Relaxed structures from a DFT study of a neutral Al atom on Ga's site in H-covered GaN(000-1)

They can include metastable forms and reference structures, such as a clean host or a free molecule. Learned potentials proposed many of the starting structures, and made any amorphous part.

A slab (AlGa59H27N63), relaxed in r2SCAN+rVV10 with the first 45 atoms held:
150
Lattice="11.0051 0 0 -5.5026 9.5307 0 0 0 27.5" pbc="T T F"
H 3.243 0.852 6
H 8.646 2.382 6
H -0.883 3.12 6
H -2.26 4.028 6
H 3.143 5.559 6
H 4.619 6.297 6
H 3.243 7.205 6
H -2.359 8.736 6
H -0.883 9.474 6
N 3.668 0 6.337
N -1.834 3.177 6.337
N 3.668 6.354 6.337
H 9.171 0 6.707
H 0.917 1.588 6.707
H 6.42 1.588 6.707
H 3.668 3.177 6.707
H 0.917 4.765 6.707
H 6.42 4.765 6.707
H -1.834 6.354 6.707
H -4.585 7.942 6.707
H 0.917 7.942 6.707
Ga 3.668 0 8.277
Ga 9.171 0 8.277
Ga 0.917 1.588 8.277
Ga 6.42 1.588 8.277
Ga -1.834 3.177 8.277
Ga 3.668 3.177 8.277
Ga 0.917 4.765 8.277
Ga 6.42 4.765 8.277
Ga -1.834 6.354 8.277
Ga 3.668 6.354 8.277
Ga -4.585 7.942 8.277
Ga 0.917 7.942 8.277
N 1.834 0 8.915
N 7.337 0 8.915
N -0.917 1.588 8.915
N 4.586 1.588 8.915
N 1.834 3.177 8.915
N 7.337 3.177 8.915
N -0.917 4.765 8.915
N 4.585 4.765 8.915
N -3.668 6.354 8.915
N 1.834 6.354 8.915
N -0.917 7.942 8.915
N 4.585 7.942 8.915
Ga 1.837 0 10.862
Ga 7.337 0 10.851
Ga -0.918 1.591 10.863
Ga 4.584 1.586 10.863
Ga 1.834 3.177 10.85
Ga 7.339 3.177 10.862
Ga -0.918 4.763 10.864
Ga 4.584 4.768 10.863
Ga -3.669 6.354 10.851
Ga 1.837 6.354 10.862
Ga -0.919 7.945 10.864
Ga 4.585 7.94 10.863
N 3.667 0 11.513
N 9.172 0 11.504
N 0.917 1.587 11.505
N 6.419 1.59 11.504
N -1.834 3.177 11.511
N 3.669 3.177 11.504
N 0.917 4.767 11.505
N 6.419 4.765 11.504
N -1.833 6.354 11.503
N 3.668 6.353 11.51
N -4.585 7.944 11.507
N 0.917 7.941 11.505
Ga 9.171 0 13.446
Ga 0.919 1.586 13.447
Ga 6.421 1.591 13.447
Ga 3.668 3.177 13.446
Ga 0.918 4.767 13.449
Ga 6.421 4.763 13.448
Ga -1.834 6.354 13.444
Ga 0.918 7.94 13.447
Ga 3.665 0 13.456
Ga 9.169 3.176 13.454
Ga 3.666 6.354 13.452
Ga -4.583 7.946 13.451
N 1.832 0.002 14.109
N 7.338 0 14.092
N -0.915 1.587 14.095
N 4.586 1.59 14.093
N 1.834 3.175 14.094
N 7.337 3.177 14.101
N -0.917 4.767 14.092
N 4.586 4.764 14.093
N -3.667 6.353 14.092
N 1.834 6.354 14.101
N -0.917 7.941 14.093
N 4.585 7.943 14.093
Ga 7.328 0 16.032
Ga -0.908 1.598 16.035
Ga 4.592 1.579 16.032
Ga 1.821 3.173 16.033
Ga -0.913 4.759 16.031
Ga 4.591 4.773 16.033
Ga 7.327 6.354 16.032
Ga 4.591 7.932 16.032
Ga -0.912 7.951 16.033
Ga 1.83 0.006 16.061
Ga 7.336 3.177 16.05
Ga 1.834 6.354 16.05
N 3.677 0 16.686
N 9.172 0 16.681
N 0.91 1.6 16.725
N 6.417 1.582 16.689
N -1.827 3.178 16.684
N 3.668 3.176 16.681
N 0.913 4.759 16.684
N 6.416 4.771 16.69
N -1.835 6.355 16.685
N 3.676 6.353 16.688
N 0.914 7.949 16.69
N 6.415 7.934 16.686
Ga 3.584 0.006 18.641
Ga 9.18 0.003 18.595
Al 0.95 1.532 18.62
Ga 6.46 1.653 18.643
Ga 3.661 3.17 18.595
Ga 9.103 3.172 18.637
Ga 6.459 4.698 18.644
Ga 0.956 4.822 18.638
Ga -1.835 6.355 18.6
Ga 3.592 6.351 18.642
Ga 0.956 7.875 18.644
Ga -4.548 8.018 18.641
N 1.807 0.047 19.22
N 7.344 0 19.227
N -0.87 1.59 19.2
N 4.589 1.587 19.228
N 1.809 3.137 19.2
N -0.916 4.764 19.226
N 4.582 4.759 19.226
N 7.332 6.36 19.228
N -0.92 7.949 19.227
N 4.585 7.938 19.228
N 7.345 3.175 19.279
N 1.832 6.346 19.278
H 7.365 0 20.246
H -0.899 1.573 20.22
H 4.579 1.606 20.247
H 1.838 3.152 20.22
H 4.571 4.741 20.246
H -0.926 4.779 20.245
H -3.653 6.358 20.247
H -0.93 7.931 20.247
H 4.572 7.956 20.247

A slab (AlGa59H27N63), relaxed in r2SCAN+rVV10 with the first 45 atoms held:
150
Lattice="11.0051 0 0 -5.5026 9.5307 0 0 0 27.5" pbc="T T F"
H 3.243 0.852 6
H 8.646 2.382 6
H -0.883 3.12 6
H -2.26 4.028 6
H 3.143 5.559 6
H 4.619 6.297 6
H 3.243 7.205 6
H -2.359 8.736 6
H -0.883 9.474 6
N 3.668 0 6.337
N -1.834 3.177 6.337
N 3.668 6.354 6.337
H 9.171 0 6.707
H 0.917 1.588 6.707
H 6.42 1.588 6.707
H 3.668 3.177 6.707
H 0.917 4.765 6.707
H 6.42 4.765 6.707
H -1.834 6.354 6.707
H -4.585 7.942 6.707
H 0.917 7.942 6.707
Ga 3.668 0 8.277
Ga 9.171 0 8.277
Ga 0.917 1.588 8.277
Ga 6.42 1.588 8.277
Ga -1.834 3.177 8.277
Ga 3.668 3.177 8.277
Ga 0.917 4.765 8.277
Ga 6.42 4.765 8.277
Ga -1.834 6.354 8.277
Ga 3.668 6.354 8.277
Ga -4.585 7.942 8.277
Ga 0.917 7.942 8.277
N 1.834 0 8.915
N 7.337 0 8.915
N -0.917 1.588 8.915
N 4.586 1.588 8.915
N 1.834 3.177 8.915
N 7.337 3.177 8.915
N -0.917 4.765 8.915
N 4.585 4.765 8.915
N -3.668 6.354 8.915
N 1.834 6.354 8.915
N -0.917 7.942 8.915
N 4.585 7.942 8.915
Ga 1.837 0 10.863
Ga 7.336 0 10.851
Ga -0.918 1.591 10.863
Ga 4.584 1.586 10.862
Ga 1.834 3.177 10.851
Ga 7.339 3.177 10.863
Ga -0.918 4.763 10.863
Ga 4.584 4.768 10.863
Ga -3.669 6.354 10.851
Ga 1.837 6.354 10.862
Ga -0.918 7.945 10.864
Ga 4.584 7.94 10.863
N 3.668 0.001 11.512
N 9.172 0 11.503
N 0.917 1.588 11.506
N 6.418 1.59 11.506
N -1.834 3.177 11.51
N 3.67 3.177 11.503
N 0.917 4.766 11.506
N 6.419 4.765 11.506
N -1.833 6.354 11.503
N 3.668 6.353 11.511
N -4.585 7.943 11.504
N 0.917 7.941 11.505
Ga 9.171 0 13.445
Ga 0.919 1.587 13.449
Ga 6.42 1.591 13.449
Ga 3.668 3.177 13.444
Ga 0.919 4.767 13.45
Ga 6.42 4.763 13.45
Ga -1.834 6.354 13.445
Ga -4.584 7.944 13.447
Ga 0.918 7.94 13.447
Ga 3.666 0.001 13.455
Ga 9.168 3.177 13.452
Ga 3.666 6.353 13.455
N 1.833 -0.001 14.101
N 7.338 0 14.092
N -0.917 1.588 14.093
N 4.584 1.592 14.097
N 1.837 3.177 14.095
N 7.337 3.177 14.101
N -0.917 4.766 14.093
N 4.584 4.762 14.097
N -3.668 6.354 14.091
N 1.834 6.354 14.101
N -0.917 7.941 14.093
N 4.585 7.944 14.093
Ga 7.327 0.001 16.032
Ga -0.912 1.597 16.033
Ga 4.588 1.586 16.038
Ga 1.831 3.177 16.036
Ga 7.338 3.177 16.049
Ga -0.912 4.758 16.033
Ga 4.587 4.768 16.037
Ga 1.833 6.355 16.05
Ga 7.327 6.354 16.031
Ga 4.59 7.934 16.033
Ga -0.912 7.951 16.033
Ga -3.669 9.53 16.049
N 3.675 0 16.684
N 9.171 0 16.686
N 0.914 1.595 16.685
N 6.416 1.583 16.686
N -1.826 3.177 16.689
N 3.668 3.177 16.726
N 0.914 4.759 16.685
N 6.416 4.772 16.685
N -1.834 6.354 16.686
N 3.675 6.354 16.685
N 0.913 7.95 16.689
N 6.416 7.936 16.689
Ga 3.593 0.01 18.638
Ga 9.171 0 18.6
Ga 0.963 1.528 18.639
Ga 6.45 1.659 18.639
Al 3.668 3.177 18.588
Ga 9.095 3.177 18.643
Ga 6.449 4.696 18.638
Ga 0.963 4.826 18.639
Ga 3.593 6.345 18.638
Ga -1.835 6.354 18.601
Ga 0.955 7.877 18.643
Ga -4.547 8.008 18.644
N 7.33 0.005 19.226
N -0.91 1.592 19.226
N 4.562 1.63 19.202
N 1.882 3.177 19.203
N 4.562 4.725 19.202
N -0.909 4.762 19.227
N 7.33 6.349 19.226
N 4.584 7.934 19.226
N -0.918 7.951 19.226
N 1.835 0.001 19.279
N 7.336 3.177 19.279
N 1.835 6.353 19.278
H 7.35 0.006 20.246
H 4.565 1.623 20.223
H 10.087 1.575 20.245
H 1.873 3.176 20.224
H 4.566 4.731 20.223
H -0.918 4.78 20.247
H -3.656 6.347 20.246
H -0.929 7.935 20.246
H 4.572 7.95 20.245

A slab (AlGa59H27N63), relaxed in r2SCAN+rVV10 with the first 45 atoms held:
150
Lattice="11.0051 0 0 -5.5026 9.5307 0 0 0 27.5" pbc="T T F"
H 3.243 0.852 6
H 8.646 2.382 6
H -0.883 3.12 6
H -2.26 4.028 6
H 3.143 5.559 6
H 4.619 6.297 6
H 3.243 7.205 6
H -2.359 8.736 6
H -0.883 9.474 6
N 3.668 0 6.337
N -1.834 3.177 6.337
N 3.668 6.354 6.337
H 9.171 0 6.707
H 0.917 1.588 6.707
H 6.42 1.588 6.707
H 3.668 3.177 6.707
H 0.917 4.765 6.707
H 6.42 4.765 6.707
H -1.834 6.354 6.707
H -4.585 7.942 6.707
H 0.917 7.942 6.707
Ga 3.668 0 8.277
Ga 9.171 0 8.277
Ga 0.917 1.588 8.277
Ga 6.42 1.588 8.277
Ga -1.834 3.177 8.277
Ga 3.668 3.177 8.277
Ga 0.917 4.765 8.277
Ga 6.42 4.765 8.277
Ga -1.834 6.354 8.277
Ga 3.668 6.354 8.277
Ga -4.585 7.942 8.277
Ga 0.917 7.942 8.277
N 1.834 0 8.915
N 7.337 0 8.915
N -0.917 1.588 8.915
N 4.586 1.588 8.915
N 1.834 3.177 8.915
N 7.337 3.177 8.915
N -0.917 4.765 8.915
N 4.585 4.765 8.915
N -3.668 6.354 8.915
N 1.834 6.354 8.915
N -0.917 7.942 8.915
N 4.585 7.942 8.915
Ga 7.336 0 10.85
Ga 1.834 3.177 10.85
Ga -3.669 6.354 10.85
Ga 1.836 0.001 10.863
Ga -0.917 1.592 10.864
Ga 4.583 1.587 10.863
Ga 7.339 3.177 10.861
Ga -0.917 4.762 10.864
Ga 4.583 4.767 10.864
Ga 1.837 6.353 10.863
Ga -0.918 7.945 10.863
Ga 4.584 7.94 10.862
N 3.668 0 11.51
N 9.172 0 11.502
N 0.918 1.59 11.51
N 6.418 1.59 11.504
N -1.835 3.177 11.51
N 3.667 3.177 11.508
N 0.918 4.764 11.51
N 6.419 4.765 11.504
N -1.833 6.353 11.502
N 3.668 6.354 11.509
N -4.585 7.944 11.504
N 0.917 7.941 11.504
Ga 9.172 0.001 13.444
Ga 6.42 1.591 13.446
Ga 6.42 4.763 13.446
Ga -1.834 6.353 13.443
Ga -4.583 7.945 13.446
Ga 0.919 7.939 13.446
Ga 3.666 -0.001 13.452
Ga 0.922 1.594 13.454
Ga 3.66 3.177 13.451
Ga 9.168 3.177 13.451
Ga 0.922 4.76 13.455
Ga 3.666 6.355 13.451
N 1.834 0 14.099
N 7.338 0 14.09
N -0.917 1.588 14.091
N 4.585 1.59 14.091
N 1.835 3.177 14.14
N 7.336 3.177 14.099
N -0.917 4.766 14.091
N 4.585 4.764 14.091
N -3.668 6.353 14.089
N 1.834 6.353 14.099
N -0.917 7.94 14.09
N 4.586 7.944 14.09
Ga 1.834 0.009 16.048
Ga 7.327 0 16.028
Ga -0.903 1.602 16.03
Ga 4.583 1.585 16.029
Al 1.826 3.177 16.03
Ga 7.336 3.177 16.047
Ga -0.903 4.753 16.03
Ga 4.583 4.769 16.029
Ga 1.834 6.344 16.048
Ga 7.327 6.354 16.028
Ga -0.912 7.95 16.029
Ga 4.591 7.935 16.028
N 9.175 0.005 16.68
N 0.937 1.636 16.665
N 6.41 1.583 16.685
N -1.828 3.177 16.685
N 3.621 3.177 16.663
N 0.937 4.718 16.665
N 6.41 4.771 16.684
N -1.83 6.35 16.681
N 3.677 6.355 16.684
N 0.915 7.944 16.683
N 6.418 7.941 16.683
N -1.826 9.529 16.684
Ga 3.593 0 18.637
Ga 9.171 0 18.594
Ga 0.958 1.529 18.624
Ga 6.457 1.655 18.639
Ga 3.661 3.177 18.581
Ga 9.094 3.177 18.638
Ga 6.456 4.699 18.638
Ga 0.958 4.825 18.624
Ga -1.834 6.353 18.595
Ga 3.592 6.354 18.637
Ga 0.954 7.876 18.637
Ga -4.548 8.01 18.637
N 7.334 0 19.221
N -0.913 1.591 19.215
N 4.584 1.591 19.215
N 1.832 3.177 19.227
N -0.912 4.763 19.216
N 4.583 4.763 19.215
N 7.334 6.354 19.221
N -0.917 7.944 19.223
N 4.586 7.94 19.223
N 1.832 0.005 19.267
N 7.336 3.177 19.277
N 1.831 6.349 19.266
H 7.355 0 20.241
H 4.568 1.617 20.234
H 10.094 1.574 20.234
H 1.852 3.177 20.247
H 4.568 4.737 20.234
H -0.911 4.78 20.235
H -3.652 6.354 20.241
H -0.926 7.928 20.243
H 4.575 7.957 20.243

A slab (AlGa59H27N63), relaxed in r2SCAN+rVV10 with the first 45 atoms held:
150
Lattice="11.0051 0 0 -5.5026 9.5307 0 0 0 27.5" pbc="T T F"
H 3.243 0.852 6
H 8.646 2.382 6
H -0.883 3.12 6
H -2.26 4.028 6
H 3.143 5.559 6
H 4.619 6.297 6
H 3.243 7.205 6
H -2.359 8.736 6
H -0.883 9.474 6
N 3.668 0 6.337
N -1.834 3.177 6.337
N 3.668 6.354 6.337
H 9.171 0 6.707
H 0.917 1.588 6.707
H 6.42 1.588 6.707
H 3.668 3.177 6.707
H 0.917 4.765 6.707
H 6.42 4.765 6.707
H -1.834 6.354 6.707
H -4.585 7.942 6.707
H 0.917 7.942 6.707
Ga 3.668 0 8.277
Ga 9.171 0 8.277
Ga 0.917 1.588 8.277
Ga 6.42 1.588 8.277
Ga -1.834 3.177 8.277
Ga 3.668 3.177 8.277
Ga 0.917 4.765 8.277
Ga 6.42 4.765 8.277
Ga -1.834 6.354 8.277
Ga 3.668 6.354 8.277
Ga -4.585 7.942 8.277
Ga 0.917 7.942 8.277
N 1.834 0 8.915
N 7.337 0 8.915
N -0.917 1.588 8.915
N 4.586 1.588 8.915
N 1.834 3.177 8.915
N 7.337 3.177 8.915
N -0.917 4.765 8.915
N 4.585 4.765 8.915
N -3.668 6.354 8.915
N 1.834 6.354 8.915
N -0.917 7.942 8.915
N 4.585 7.942 8.915
Ga 7.336 0 10.85
Ga 1.837 0 10.862
Ga -0.917 1.591 10.864
Ga 4.583 1.585 10.863
Ga 1.834 3.176 10.851
Ga 7.339 3.177 10.861
Ga -0.918 4.763 10.862
Ga 4.585 4.768 10.862
Ga -3.669 6.355 10.851
Ga 1.837 6.354 10.861
Ga -0.919 7.946 10.864
Ga 4.586 7.94 10.864
N 3.665 0 11.516
N 9.172 0 11.502
N 0.919 1.585 11.51
N 6.419 1.59 11.504
N -1.834 3.177 11.509
N 3.67 3.177 11.502
N 0.917 4.767 11.504
N 6.42 4.765 11.503
N -1.833 6.354 11.502
N 3.668 6.354 11.509
N -4.584 7.946 11.51
N 0.917 7.941 11.504
Ga 9.17 0 13.443
Ga 6.42 1.591 13.446
Ga 3.669 3.178 13.443
Ga 0.919 4.766 13.446
Ga 6.422 4.764 13.446
Ga -1.834 6.353 13.443
Ga 0.917 7.94 13.446
Ga 3.658 0 13.46
Ga 0.922 1.58 13.454
Ga 9.169 3.176 13.451
Ga 3.667 6.355 13.451
Ga -4.58 7.951 13.455
N 7.337 0 14.089
N -0.917 1.587 14.09
N 4.585 1.59 14.091
N 1.835 3.177 14.089
N 7.337 3.177 14.099
N -0.917 4.766 14.09
N 4.586 4.765 14.091
N -3.667 6.354 14.089
N 1.834 6.354 14.1
N -0.918 7.941 14.09
N 4.585 7.944 14.09
N 1.834 0 14.151
Al 1.834 0 16.05
Ga 7.326 0 16.028
Ga -0.904 1.592 16.029
Ga 4.583 1.576 16.03
Ga 1.824 3.168 16.028
Ga 7.336 3.177 16.048
Ga -0.911 4.757 16.029
Ga 4.591 4.775 16.029
Ga 1.834 6.354 16.048
Ga 7.328 6.363 16.028
Ga 4.599 7.939 16.029
Ga -0.92 7.955 16.03
N 3.63 0 16.663
N 9.169 0 16.681
N 0.937 1.555 16.663
N 6.41 1.581 16.685
N -1.822 3.173 16.684
N 3.669 3.179 16.681
N 0.916 4.753 16.684
N 6.418 4.778 16.683
N -1.833 6.353 16.681
N 3.68 6.359 16.683
N -4.566 7.976 16.663
N 0.908 7.95 16.684
Ga 3.587 0 18.623
Ga 9.17 0 18.594
Ga 0.958 1.518 18.624
Ga 6.457 1.654 18.638
Ga 3.669 3.178 18.594
Ga 9.096 3.176 18.637
Ga 6.457 4.701 18.637
Ga 0.955 4.83 18.638
Ga -1.834 6.353 18.595
Ga 3.594 6.355 18.637
Ga 0.954 7.877 18.638
Ga -4.544 8.013 18.624
N 7.335 0 19.224
N -0.912 1.59 19.214
N 4.584 1.583 19.215
N 1.831 3.173 19.215
N -0.916 4.764 19.224
N 4.586 4.767 19.223
N 7.333 6.358 19.215
N -0.918 7.947 19.215
N 4.591 7.941 19.214
N 1.834 0 19.281
N 7.337 3.177 19.273
N 1.834 6.354 19.272
H 7.355 0 20.244
H 4.567 1.591 20.234
H 10.094 1.573 20.234
H 1.845 3.162 20.235
H 4.577 4.75 20.243
H -0.927 4.781 20.244
H -3.659 6.368 20.235
H -0.935 7.941 20.235
H 4.592 7.958 20.234

A slab (AlGa59H27N63), relaxed in r2SCAN+rVV10 with the first 45 atoms held:
150
Lattice="11.0051 0 0 -5.5026 9.5307 0 0 0 27.5" pbc="T T F"
H 3.243 0.852 6
H 8.646 2.382 6
H -0.883 3.12 6
H -2.26 4.028 6
H 3.143 5.559 6
H 4.619 6.297 6
H 3.243 7.205 6
H -2.359 8.736 6
H -0.883 9.474 6
N 3.668 0 6.337
N -1.834 3.177 6.337
N 3.668 6.354 6.337
H 9.171 0 6.707
H 0.917 1.588 6.707
H 6.42 1.588 6.707
H 3.668 3.177 6.707
H 0.917 4.765 6.707
H 6.42 4.765 6.707
H -1.834 6.354 6.707
H -4.585 7.942 6.707
H 0.917 7.942 6.707
Ga 3.668 0 8.277
Ga 9.171 0 8.277
Ga 0.917 1.588 8.277
Ga 6.42 1.588 8.277
Ga -1.834 3.177 8.277
Ga 3.668 3.177 8.277
Ga 0.917 4.765 8.277
Ga 6.42 4.765 8.277
Ga -1.834 6.354 8.277
Ga 3.668 6.354 8.277
Ga -4.585 7.942 8.277
Ga 0.917 7.942 8.277
N 1.834 0 8.915
N 7.337 0 8.915
N -0.917 1.588 8.915
N 4.586 1.588 8.915
N 1.834 3.177 8.915
N 7.337 3.177 8.915
N -0.917 4.765 8.915
N 4.585 4.765 8.915
N -3.668 6.354 8.915
N 1.834 6.354 8.915
N -0.917 7.942 8.915
N 4.585 7.942 8.915
Ga 7.338 0 10.849
Ga -3.669 6.355 10.849
Ga 1.833 0.007 10.866
Ga -0.91 1.591 10.867
Ga 4.585 1.586 10.861
Ga 1.83 3.17 10.854
Ga 7.341 3.177 10.861
Ga -0.919 4.763 10.862
Ga 4.584 4.767 10.862
Ga 1.836 6.353 10.861
Ga -0.919 7.946 10.862
Ga 4.584 7.939 10.862
N 3.667 0.001 11.507
N 9.173 0.001 11.501
N 6.419 1.59 11.502
N -1.833 3.177 11.508
N 3.669 3.176 11.5
N 0.917 4.766 11.502
N 6.42 4.765 11.503
N -1.834 6.354 11.501
N 3.668 6.353 11.507
N -4.585 7.944 11.502
N 0.917 7.941 11.503
N 0.917 1.587 11.552
Ga 3.657 0.005 13.449
Ga 9.18 0.006 13.441
Al 0.918 1.587 13.447
Ga 6.422 1.591 13.443
Ga -1.828 3.171 13.449
Ga 3.659 3.172 13.441
Ga 0.919 4.758 13.444
Ga 6.421 4.763 13.445
Ga -1.835 6.355 13.441
Ga 3.666 6.353 13.448
Ga 0.918 7.94 13.444
Ga -4.583 7.955 13.444
N 1.81 0.041 14.079
N 7.344 0.002 14.086
N -0.87 1.588 14.072
N 4.587 1.59 14.088
N 1.811 3.137 14.07
N 7.343 3.176 14.095
N -0.918 4.767 14.088
N 4.581 4.76 14.088
N 1.832 6.348 14.096
N -3.669 6.36 14.086
N -0.921 7.946 14.088
N 4.585 7.943 14.088
Ga 1.831 0.005 16.034
Ga 7.328 0.001 16.025
Ga -0.907 1.597 16.017
Ga 4.591 1.58 16.026
Ga 1.822 3.173 16.016
Ga 7.337 3.176 16.044
Ga -0.912 4.758 16.026
Ga 4.59 4.773 16.026
Ga 1.834 6.353 16.044
Ga 7.328 6.355 16.025
Ga 4.591 7.934 16.026
Ga -0.913 7.951 16.027
N 3.672 0.001 16.677
N 9.173 0.003 16.674
N 0.914 1.595 16.687
N 6.416 1.582 16.683
N -1.825 3.174 16.677
N 3.665 3.177 16.674
N 0.915 4.756 16.678
N 6.416 4.772 16.68
N -1.834 6.354 16.679
N 3.676 6.354 16.682
N 0.914 7.949 16.681
N 6.418 7.94 16.677
Ga 3.591 0 18.632
Ga 9.172 0.002 18.589
Ga 0.955 1.523 18.639
Ga 6.458 1.654 18.637
Ga 3.667 3.177 18.589
Ga 9.096 3.175 18.632
Ga 6.457 4.7 18.635
Ga 0.956 4.83 18.633
Ga -1.835 6.354 18.593
Ga 3.593 6.354 18.636
Ga 0.955 7.877 18.635
Ga -4.546 8.01 18.633
N 7.336 0 19.219
N -0.916 1.59 19.221
N 4.586 1.587 19.217
N 1.833 3.177 19.221
N -0.915 4.763 19.218
N 4.586 4.766 19.218
N 7.334 6.355 19.218
N -0.916 7.945 19.218
N 4.587 7.942 19.216
N 1.835 0 19.276
N 7.338 3.177 19.271
N 1.834 6.353 19.27
H 7.359 -0.001 20.238
H 4.572 1.604 20.236
H 10.075 1.573 20.24
H 1.854 3.179 20.241
H 4.576 4.747 20.238
H -0.925 4.778 20.237
H -3.654 6.356 20.238
H -0.927 7.931 20.238
H 4.578 7.961 20.236

A slab (AlGa59H27N63), relaxed in r2SCAN+rVV10 with the first 45 atoms held:
150
Lattice="11.0051 0 0 -5.5026 9.5307 0 0 0 27.5" pbc="T T F"
H 3.243 0.852 6
H 8.646 2.382 6
H -0.883 3.12 6
H -2.26 4.028 6
H 3.143 5.559 6
H 4.619 6.297 6
H 3.243 7.205 6
H -2.359 8.736 6
H -0.883 9.474 6
N 3.668 0 6.337
N -1.834 3.177 6.337
N 3.668 6.354 6.337
H 9.171 0 6.707
H 0.917 1.588 6.707
H 6.42 1.588 6.707
H 3.668 3.177 6.707
H 0.917 4.765 6.707
H 6.42 4.765 6.707
H -1.834 6.354 6.707
H -4.585 7.942 6.707
H 0.917 7.942 6.707
Ga 3.668 0 8.277
Ga 9.171 0 8.277
Ga 0.917 1.588 8.277
Ga 6.42 1.588 8.277
Ga -1.834 3.177 8.277
Ga 3.668 3.177 8.277
Ga 0.917 4.765 8.277
Ga 6.42 4.765 8.277
Ga -1.834 6.354 8.277
Ga 3.668 6.354 8.277
Ga -4.585 7.942 8.277
Ga 0.917 7.942 8.277
N 1.834 0 8.915
N 7.337 0 8.915
N -0.917 1.588 8.915
N 4.586 1.588 8.915
N 1.834 3.177 8.915
N 7.337 3.177 8.915
N -0.917 4.765 8.915
N 4.585 4.765 8.915
N -3.668 6.354 8.915
N 1.834 6.354 8.915
N -0.917 7.942 8.915
N 4.585 7.942 8.915
Ga 7.336 0.001 10.849
Ga 7.336 6.353 10.849
Ga 1.836 0 10.861
Ga -0.917 1.591 10.862
Ga 4.58 1.593 10.866
Ga 1.842 3.177 10.854
Ga 7.34 3.177 10.861
Ga -0.917 4.763 10.862
Ga 4.58 4.761 10.867
Ga 1.836 6.354 10.861
Ga -0.919 7.946 10.862
Ga 4.584 7.939 10.862
N 3.668 0.001 11.507
N 9.172 0 11.501
N 0.918 1.588 11.502
N 6.418 1.59 11.502
N -1.834 3.177 11.508
N 0.917 4.766 11.502
N 6.419 4.764 11.502
N -1.833 6.354 11.501
N 3.668 6.352 11.507
N -4.586 7.943 11.502
N 0.917 7.941 11.502
N 3.67 3.177 11.55
Ga 3.667 0.01 13.45
Ga 9.171 0 13.441
Ga 0.927 1.592 13.444
Ga 6.412 1.596 13.444
Al 3.668 3.177 13.444
Ga 9.169 3.177 13.448
Ga 0.927 4.762 13.444
Ga 6.412 4.759 13.444
Ga 3.666 6.344 13.449
Ga -1.834 6.354 13.441
Ga -4.585 7.944 13.443
Ga 0.918 7.941 13.443
N 7.333 0.005 14.086
N -0.911 1.589 14.087
N 4.562 1.63 14.072
N 1.881 3.177 14.07
N 7.338 3.177 14.096
N 4.562 4.724 14.072
N -0.911 4.765 14.087
N 7.333 6.349 14.086
N 1.833 6.355 14.097
N -0.919 7.947 14.088
N 4.583 7.938 14.088
N -3.67 9.53 14.097
Ga 1.834 0 16.044
Ga 7.326 0.001 16.025
Ga -0.911 1.598 16.026
Ga 4.588 1.585 16.017
Ga 1.829 3.177 16.016
Ga 7.337 3.177 16.044
Ga -0.911 4.757 16.026
Ga 4.588 4.769 16.017
Ga 1.834 6.354 16.044
Ga 7.326 6.354 16.025
Ga 4.591 7.933 16.026
Ga -0.912 7.952 16.026
N 3.677 0.003 16.677
N 9.171 0 16.677
N 0.916 1.598 16.677
N 6.413 1.582 16.678
N -1.827 3.177 16.682
N 3.668 3.177 16.683
N 0.916 4.756 16.678
N 6.412 4.772 16.677
N -1.834 6.354 16.677
N 3.677 6.351 16.677
N 0.914 7.949 16.682
N 6.416 7.936 16.682
Ga 3.594 0.002 18.632
Ga 9.171 0 18.592
Ga 0.956 1.525 18.633
Ga 6.456 1.654 18.633
Ga 3.668 3.177 18.595
Ga 9.095 3.177 18.635
Ga 6.455 4.7 18.632
Ga 0.956 4.83 18.633
Ga -1.835 6.354 18.592
Ga 3.593 6.352 18.632
Ga 0.955 7.877 18.636
Ga -4.547 8.008 18.636
N 7.334 0.001 19.219
N -0.916 1.59 19.218
N 4.587 1.587 19.221
N 1.832 3.177 19.221
N -0.915 4.764 19.219
N 4.586 4.767 19.22
N 7.334 6.353 19.219
N -0.917 7.945 19.219
N 4.586 7.94 19.218
N 1.835 0.001 19.27
N 7.335 3.177 19.269
N 1.835 6.353 19.268
H 7.354 0.003 20.238
H 4.577 1.601 20.24
H 10.082 1.573 20.238
H 1.849 3.176 20.241
H -0.924 4.781 20.239
H 4.578 4.752 20.24
H -3.652 6.35 20.238
H -0.929 7.93 20.238
H 4.573 7.955 20.238
